Relaxed structures from a DFT study of a single Cu adatom on Cu(100) with Mg in a quarter of its top layer

They can include metastable forms and reference structures, such as a clean host or a free molecule. Learned potentials proposed many of the starting structures, and made any amorphous part.

A clean slab (Cu76Mg4), relaxed in r2SCAN+rVV10 with the first 32 atoms held:
80
Lattice="10.0709 0 0 0 10.0709 0 0 0 22.6" pbc="T T F"
Cu 0 0 2
Cu 2.518 0 2
Cu 5.035 0 2
Cu 7.553 0 2
Cu 0 2.518 2
Cu 2.518 2.518 2
Cu 5.035 2.518 2
Cu 7.553 2.518 2
Cu 0 5.035 2
Cu 2.518 5.035 2
Cu 5.035 5.035 2
Cu 7.553 5.035 2
Cu 0 7.553 2
Cu 2.518 7.553 2
Cu 5.035 7.553 2
Cu 7.553 7.553 2
Cu 1.259 1.259 3.78
Cu 3.776 1.259 3.78
Cu 6.294 1.259 3.78
Cu 8.812 1.259 3.78
Cu 1.259 3.776 3.78
Cu 3.776 3.776 3.78
Cu 6.294 3.776 3.78
Cu 8.812 3.776 3.78
Cu 1.259 6.294 3.78
Cu 3.776 6.294 3.78
Cu 6.294 6.294 3.78
Cu 8.812 6.294 3.78
Cu 1.259 8.812 3.78
Cu 3.776 8.812 3.78
Cu 6.294 8.812 3.78
Cu 8.812 8.812 3.78
Cu 0 0 5.568
Cu 2.518 0 5.563
Cu 5.035 0 5.568
Cu 7.553 0 5.563
Cu 0 2.518 5.563
Cu 2.518 2.518 5.56
Cu 5.035 2.518 5.563
Cu 7.553 2.518 5.56
Cu 0 5.035 5.568
Cu 2.518 5.035 5.563
Cu 5.035 5.035 5.568
Cu 7.553 5.035 5.563
Cu 0 7.553 5.563
Cu 2.518 7.553 5.56
Cu 5.035 7.553 5.563
Cu 7.553 7.553 5.56
Cu 1.253 1.253 7.347
Cu 3.782 1.253 7.347
Cu 6.289 1.253 7.347
Cu 8.818 1.253 7.347
Cu 1.253 3.782 7.347
Cu 3.782 3.782 7.347
Cu 6.289 3.782 7.347
Cu 8.818 3.782 7.347
Cu 1.253 6.289 7.347
Cu 3.782 6.289 7.347
Cu 6.289 6.289 7.347
Cu 8.818 6.289 7.347
Cu 1.253 8.818 7.347
Cu 3.782 8.818 7.347
Cu 6.289 8.818 7.347
Cu 8.818 8.818 7.347
Cu 2.518 0 9.031
Cu 7.553 0 9.031
Cu 0 2.518 9.031
Cu 5.035 2.518 9.031
Cu 2.518 5.035 9.031
Cu 7.553 5.035 9.031
Cu 0 7.553 9.031
Cu 5.035 7.553 9.031
Cu 2.518 2.518 9.108
Cu 7.553 2.518 9.108
Cu 2.518 7.553 9.108
Cu 7.553 7.553 9.108
Mg 0 0 9.566
Mg 5.035 0 9.566
Mg 0 5.035 9.566
Mg 5.035 5.035 9.566

A clean slab (Cu76Mg4), relaxed in PBEsol with the first 32 atoms held:
80
Lattice="10.08 0 0 0 10.08 0 0 0 22.6203" pbc="T T F"
Cu 0 0 2.002
Cu 2.52 0 2.002
Cu 5.04 0 2.002
Cu 7.56 0 2.002
Cu 0 2.52 2.002
Cu 2.52 2.52 2.002
Cu 5.04 2.52 2.002
Cu 7.56 2.52 2.002
Cu 0 5.04 2.002
Cu 2.52 5.04 2.002
Cu 5.04 5.04 2.002
Cu 7.56 5.04 2.002
Cu 0 7.56 2.002
Cu 2.52 7.56 2.002
Cu 5.04 7.56 2.002
Cu 7.56 7.56 2.002
Cu 1.26 1.26 3.784
Cu 3.78 1.26 3.784
Cu 6.3 1.26 3.784
Cu 8.82 1.26 3.784
Cu 1.26 3.78 3.784
Cu 3.78 3.78 3.784
Cu 6.3 3.78 3.784
Cu 8.82 3.78 3.784
Cu 1.26 6.3 3.784
Cu 3.78 6.3 3.784
Cu 6.3 6.3 3.784
Cu 8.82 6.3 3.784
Cu 1.26 8.82 3.784
Cu 3.78 8.82 3.784
Cu 6.3 8.82 3.784
Cu 8.82 8.82 3.784
Cu 0 0 5.572
Cu 2.52 0 5.566
Cu 5.04 0 5.572
Cu 7.56 0 5.566
Cu 0 2.52 5.566
Cu 2.52 2.52 5.562
Cu 5.04 2.52 5.566
Cu 7.56 2.52 5.562
Cu 0 5.04 5.572
Cu 2.52 5.04 5.566
Cu 5.04 5.04 5.572
Cu 7.56 5.04 5.566
Cu 0 7.56 5.566
Cu 2.52 7.56 5.562
Cu 5.04 7.56 5.566
Cu 7.56 7.56 5.562
Cu 1.255 1.255 7.35
Cu 3.785 1.255 7.35
Cu 6.295 1.255 7.35
Cu 8.825 1.255 7.35
Cu 1.255 3.785 7.35
Cu 3.785 3.785 7.35
Cu 6.295 3.785 7.35
Cu 8.825 3.785 7.35
Cu 1.255 6.295 7.35
Cu 3.785 6.295 7.35
Cu 6.295 6.295 7.35
Cu 8.825 6.295 7.35
Cu 1.255 8.825 7.35
Cu 3.785 8.825 7.35
Cu 6.295 8.825 7.35
Cu 8.825 8.825 7.35
Cu 2.52 0 9.034
Cu 7.56 0 9.034
Cu 0 2.52 9.034
Cu 5.04 2.52 9.034
Cu 2.52 5.04 9.034
Cu 7.56 5.04 9.034
Cu 0 7.56 9.034
Cu 5.04 7.56 9.034
Cu 2.52 2.52 9.107
Cu 7.56 2.52 9.107
Cu 2.52 7.56 9.107
Cu 7.56 7.56 9.107
Mg 0 0 9.554
Mg 5.04 0 9.554
Mg 0 5.04 9.554
Mg 5.04 5.04 9.554

A clean slab (Cu76Mg4), relaxed in RPBE with the first 32 atoms held:
80
Lattice="10.3891 0 0 0 10.3891 0 0 0 23.3142" pbc="T T F"
Cu 0 0 2.063
Cu 2.597 0 2.063
Cu 5.194 0 2.063
Cu 7.792 0 2.063
Cu 0 2.597 2.063
Cu 2.597 2.597 2.063
Cu 5.194 2.597 2.063
Cu 7.792 2.597 2.063
Cu 0 5.194 2.063
Cu 2.597 5.194 2.063
Cu 5.194 5.194 2.063
Cu 7.792 5.194 2.063
Cu 0 7.792 2.063
Cu 2.597 7.792 2.063
Cu 5.194 7.792 2.063
Cu 7.792 7.792 2.063
Cu 1.299 1.299 3.9
Cu 3.896 1.299 3.9
Cu 6.493 1.299 3.9
Cu 9.09 1.299 3.9
Cu 1.299 3.896 3.9
Cu 3.896 3.896 3.9
Cu 6.493 3.896 3.9
Cu 9.09 3.896 3.9
Cu 1.299 6.493 3.9
Cu 3.896 6.493 3.9
Cu 6.493 6.493 3.9
Cu 9.09 6.493 3.9
Cu 1.299 9.09 3.9
Cu 3.896 9.09 3.9
Cu 6.493 9.09 3.9
Cu 9.09 9.09 3.9
Cu 0 0 5.745
Cu 2.597 0 5.736
Cu 5.194 0 5.745
Cu 7.792 0 5.736
Cu 0 2.597 5.736
Cu 2.597 2.597 5.727
Cu 5.194 2.597 5.736
Cu 7.792 2.597 5.727
Cu 0 5.194 5.745
Cu 2.597 5.194 5.736
Cu 5.194 5.194 5.745
Cu 7.792 5.194 5.736
Cu 0 7.792 5.736
Cu 2.597 7.792 5.727
Cu 5.194 7.792 5.736
Cu 7.792 7.792 5.727
Cu 1.295 1.295 7.572
Cu 3.899 1.295 7.572
Cu 6.49 1.295 7.572
Cu 9.094 1.295 7.572
Cu 1.295 3.899 7.572
Cu 3.899 3.899 7.572
Cu 6.49 3.899 7.572
Cu 9.094 3.899 7.572
Cu 1.295 6.49 7.572
Cu 3.899 6.49 7.572
Cu 6.49 6.49 7.572
Cu 9.094 6.49 7.572
Cu 1.295 9.094 7.572
Cu 3.899 9.094 7.572
Cu 6.49 9.094 7.572
Cu 9.094 9.094 7.572
Cu 2.597 0 9.312
Cu 7.792 0 9.312
Cu 0 2.597 9.312
Cu 5.194 2.597 9.312
Cu 2.597 5.194 9.312
Cu 7.792 5.194 9.312
Cu 0 7.792 9.312
Cu 5.194 7.792 9.312
Cu 2.597 2.597 9.383
Cu 7.792 2.597 9.383
Cu 2.597 7.792 9.383
Cu 7.792 7.792 9.383
Mg 0 0 9.764
Mg 5.194 0 9.764
Mg 0 5.194 9.764
Mg 5.194 5.194 9.764
